Relaxed structures: R-3m Ti5Al2C3(0001) on Pm-3m Ti3InN(111)

4 cells of Ti5Al2C3(0001) on 1 of Ti3InN(111), with [2-1-10] along [10-1]; the film is strained by −3.5% and −3.5% in the plane and +1.9% along its normal. The learned potential PET-MAD placed the film on the substrate, for up to three pairs of terminations. DFT then relaxed up to 6 Å on each side of the interface, with the rest of the substrate held and the rest of the film rigid, and the same atoms of each slab alone.

The interface (8 Al, 12 C, 5 In, 5 N and 35 Ti atoms), relaxed in r2SCAN+rVV10:
65
Lattice="5.9093 0 0 -2.9547 5.1177 0 0 0 40.32" pbc="T T F"
In 2.972 1.718 6.906
Ti 0.015 1.659 7.328
Ti -1.512 4.305 7.337
Ti 1.537 4.296 7.32
N -0.004 0.007 8.539
Ti 1.508 0.877 9.63
Ti 4.402 0.878 9.638
Ti 2.96 3.38 9.634
In 0.006 3.42 9.694
N 2.955 1.707 10.879
In 0 0 12.052
Ti 2.955 0 12.052
Ti -1.477 2.559 12.052
Ti 1.477 2.559 12.052
N -0.003 3.412 13.255
Ti 0.002 1.709 14.454
In 2.955 1.704 14.474
Ti -1.474 4.261 14.458
Ti 1.474 4.259 14.454
N 2.951 5.117 15.649
Ti 1.451 0.836 16.876
Ti 4.453 0.836 16.878
In -0.003 3.409 16.911
Ti 2.952 3.436 16.875
N 2.951 1.704 18.038
Ti 2.952 0.063 19.374
Ti 1.528 2.526 19.373
Ti 4.373 2.523 19.374
Ti 2.952 5.115 19.441
C 1.472 0.85 20.544
C 4.43 0.85 20.545
C -0.003 3.41 20.469
C 2.951 3.411 20.544
Ti -0.003 1.712 21.812
Ti 2.951 1.704 21.837
Ti -1.474 4.259 21.812
Ti 1.467 4.258 21.812
C 1.474 2.557 23.13
C 4.43 2.557 23.13
C -0.003 5.114 23.13
C 2.952 5.115 23.128
Ti 1.475 0.85 24.244
Ti 4.429 0.85 24.244
Ti -0.003 3.409 24.244
Ti 2.952 3.409 24.244
Al -0.003 1.704 26.55
Al 2.951 1.704 26.55
Al -1.481 4.263 26.55
Al 1.474 4.263 26.55
Ti 1.475 0.851 28.824
Ti 4.43 0.851 28.824
Ti -0.002 3.41 28.824
Ti 2.953 3.41 28.824
C 1.476 2.557 29.996
C 4.431 2.557 29.996
C -0.001 5.115 29.996
C 2.953 5.115 29.996
Ti -0.002 1.704 31.183
Ti 2.953 1.704 31.183
Ti -1.479 4.263 31.183
Ti 1.476 4.263 31.183
Al 1.479 0.853 33.444
Al 4.434 0.853 33.444
Al 0.002 3.412 33.444
Al 2.957 3.412 33.444

The slab of Pm-3m Ti3InN(111) alone (5 In, 5 N and 15 Ti atoms), relaxed in r2SCAN+rVV10:
25
Lattice="5.9093 0 0 -2.9547 5.1177 0 0 0 24" pbc="T T F"
In 2.972 1.718 6.588
Ti 0.015 1.659 7.009
Ti -1.512 4.305 7.018
Ti 1.537 4.296 7.001
N -0.004 0.007 8.22
Ti 1.508 0.877 9.311
Ti 4.402 0.878 9.319
Ti 2.96 3.38 9.315
In 0.006 3.42 9.375
N 2.955 1.707 10.56
In 0 0 11.733
Ti 2.955 0 11.733
Ti -1.477 2.559 11.733
Ti 1.477 2.559 11.733
N -0.006 3.415 12.947
Ti -0.009 1.716 14.161
In 2.947 1.71 14.174
Ti -1.482 4.267 14.162
Ti 1.464 4.267 14.16
N 5.897 0.006 15.382
Ti 1.424 0.836 16.624
Ti 4.46 0.835 16.628
Ti 2.942 3.465 16.624
In -0.012 3.418 16.683
N 2.942 1.712 17.35

The strained slab of R-3m Ti5Al2C3(0001) alone (8 Al, 12 C and 20 Ti atoms), relaxed in r2SCAN+rVV10:
40
Lattice="5.9093 0 0 -2.9547 5.1177 0 0 0 28" pbc="T T F"
Ti -1.473 2.552 7.011
Ti 1.482 2.552 7.011
Ti -2.95 5.111 7.011
Ti 0.004 5.111 7.011
C 1.48 0.847 8.098
C 4.435 0.847 8.098
C 0.003 3.406 8.098
C 2.958 3.406 8.098
Ti 0.003 1.7 9.424
Ti 2.957 1.7 9.424
Ti -1.475 4.259 9.424
Ti 1.48 4.259 9.424
C -1.474 2.553 10.727
C 1.481 2.553 10.726
C -2.951 5.112 10.726
C 0.004 5.112 10.726
Ti 1.481 0.847 11.837
Ti 4.436 0.847 11.837
Ti 0.004 3.406 11.837
Ti 2.958 3.406 11.837
Al 0.003 1.7 14.144
Al 2.958 1.7 14.144
Al -1.474 4.259 14.144
Al 1.48 4.259 14.144
Ti 1.482 0.848 16.418
Ti 4.436 0.848 16.418
Ti 0.004 3.407 16.418
Ti 2.959 3.407 16.418
C -1.472 2.553 17.59
C 1.482 2.553 17.59
C -2.95 5.112 17.59
C 0.005 5.112 17.59
Ti 0.005 1.7 18.776
Ti 2.959 1.7 18.776
Ti -1.473 4.259 18.776
Ti 1.482 4.259 18.776
Al 1.486 0.849 21.038
Al 4.441 0.849 21.038
Al 0.008 3.408 21.038
Al 2.963 3.408 21.038

The interface (8 Al, 12 C, 5 In, 5 N and 35 Ti atoms), relaxed in r2SCAN+rVV10:
65
Lattice="5.9093 0 0 -2.9547 5.1177 0 0 0 40.32" pbc="T T F"
N 0.002 0.005 6.674
Ti 2.956 3.39 7.45
Ti 1.501 0.871 7.455
Ti 4.408 0.872 7.452
In 0.003 3.419 7.559
N 2.956 1.711 8.735
Ti -1.474 2.563 9.945
In 0.004 0.008 9.991
Ti 2.959 0.003 9.951
Ti 1.478 2.565 9.955
N 0 3.414 11.147
Ti 0 1.706 12.355
In 2.955 1.706 12.355
Ti -1.477 4.265 12.355
Ti 1.477 4.265 12.355
N 5.908 0 13.566
Ti 1.475 0.848 14.761
Ti 4.436 0.848 14.762
In 0 3.41 14.781
Ti 2.955 3.413 14.76
N 2.956 1.703 15.966
Ti 2.957 0.004 17.154
Ti 1.487 2.55 17.158
Ti 4.428 2.55 17.154
In -2.953 5.113 17.223
Ti 1.494 0.859 19.623
Ti 4.419 0.858 19.624
Ti 0.001 3.409 19.632
Ti 2.956 3.391 19.623
C 0 1.702 20.758
C 2.955 1.703 20.765
C -1.479 4.263 20.758
C 1.478 4.263 20.758
Ti 1.478 2.556 22.059
Ti 4.432 2.557 22.059
Ti 0 5.115 22.059
Ti 2.954 5.116 22.051
C 1.477 0.85 23.37
C 4.433 0.85 23.37
C 0 3.409 23.371
C 2.955 3.41 23.37
Ti 0 1.703 24.482
Ti 2.955 1.703 24.482
Ti -1.477 4.262 24.482
Ti 1.477 4.262 24.482
Al 1.477 2.557 26.789
Al 4.431 2.557 26.789
Al -0.001 5.116 26.789
Al 2.954 5.116 26.789
Ti 0.001 1.704 29.063
Ti 2.955 1.704 29.063
Ti -1.477 4.263 29.063
Ti 1.478 4.263 29.063
C 1.479 0.851 30.235
C 4.433 0.851 30.235
C 0.001 3.41 30.235
C 2.956 3.41 30.235
Ti -1.476 2.557 31.422
Ti 1.478 2.557 31.422
Ti -2.954 5.116 31.422
Ti 0.001 5.116 31.422
Al 0.005 1.706 33.683
Al 2.96 1.706 33.683
Al -1.472 4.265 33.683
Al 1.482 4.265 33.683

The slab of Pm-3m Ti3InN(111) alone (5 In, 5 N and 15 Ti atoms), relaxed in r2SCAN+rVV10:
25
Lattice="5.9093 0 0 -2.9547 5.1177 0 0 0 24" pbc="T T F"
N 0.002 0.005 6.582
Ti 1.501 0.871 7.364
Ti 4.408 0.872 7.36
Ti 2.956 3.39 7.358
In 0.003 3.419 7.468
N 2.956 1.711 8.644
In 0.004 0.008 9.899
Ti 2.959 0.003 9.86
Ti -1.474 2.563 9.854
Ti 1.478 2.565 9.864
N 0 3.414 11.056
Ti 0 1.706 12.263
In 2.955 1.706 12.263
Ti -1.477 4.265 12.263
Ti 1.477 4.265 12.263
N 5.905 0.001 13.466
Ti 1.455 0.845 14.68
Ti 4.442 0.845 14.682
In -0.004 3.413 14.677
Ti 2.95 3.431 14.68
N 2.944 1.709 15.835
Ti 2.947 0.038 16.974
Ti 1.499 2.544 16.979
Ti 4.393 2.542 16.972
In 5.903 0.002 17.418
